CaMgAg2Au3 (C2)

CaMgAg2Au3 was derived from CaMgAg5 (I-4m2; itself a constructed crystal) by replacing 60% of the Ag by Au in an ordered pattern.

Method
Structure relaxed by r2SCAN in our DFT code. Relaxed separately: PBEsol (our DFT code), the machine-learned potential PET-OMAD-S and the hybrid HSE12s (our DFT code).

Computing times, on virtual CPUs of a shared AMD EPYC server
Method | k-points | One run
r2SCAN (our DFT code) | 8×8×8 | 3.4 min on 1 CPU
r2SCAN (VASP) | 8×8×8 | not given
PBEsol (our DFT code) | 8×8×8 | 1.7 min on 1 CPU
r2SCAN+D3(BJ)-ATM+SOC (our DFT code) | 8×8×8 | 2.1 min on 4 CPUs
HSE06 (our DFT code) | 7×7×7 | 90 s on 8 CPUs
HSE12s (our DFT code) | 7×7×7 | 1.8 min on 8 CPUs
PET-OMAD-S | n/a | under 1 s on 1 CPU
One run is the wall time to compute the 7-atom cell from scratch, at fixed geometry with those k-points, plus any analysis of its bands, orbitals and charges, which differs between methods.

HSE12s tends to make a metal's bands too wide and its moments too large, so a GGA is often nearer to measurement. HSE12s is a refit of the screened hybrid HSE06, with more exact exchange of half the range. The density of states is a broadened average over interpolated bands, and can be 20% or more from the value at the Fermi level itself.

Structure
The crystal is monoclinic (C2). Its primitive cell in extended XYZ format, in Å:
7
Lattice="-3.5256 3.5256 2.6183 3.5837 -3.5837 2.7725 3.5346 3.5926 -2.6954" pbc="T T T"
Mg 0.009 3.535 1.309
Ca 0.01 0.01 0
Ag 3.582 -0.002 1.386
Ag 1.426 1.368 2.695
Au 2.148 2.148 0
Au -1.375 1.385 2.653
Au 1.443 -1.433 2.738

Stability
At 0 K, PET-OMAD-S finds no imaginary vibration in a supercell of 56 atoms. Its r2SCAN energy of mixing from CaMgAg5 and CaMgAu5 in the I-4m2 structure is −52 meV/atom.

Properties
Property | r2SCAN | PBEsol | PET-OMAD-S | HSE12s
Formation energy (eV/atom) | −0.477 | −0.452 | −0.442 | n/a
Volume per atom (Å³) | 19.51 | 18.98 | 18.92 | 19.97
Bulk modulus (GPa) | n/a | n/a | 89 | n/a
Density of states within 0.4 eV of E_F (states/eV per atom) | 0.31 | 0.33 | n/a | 0.29

It has no band gap in r2SCAN. It has none in HSE06 or HSE12s either.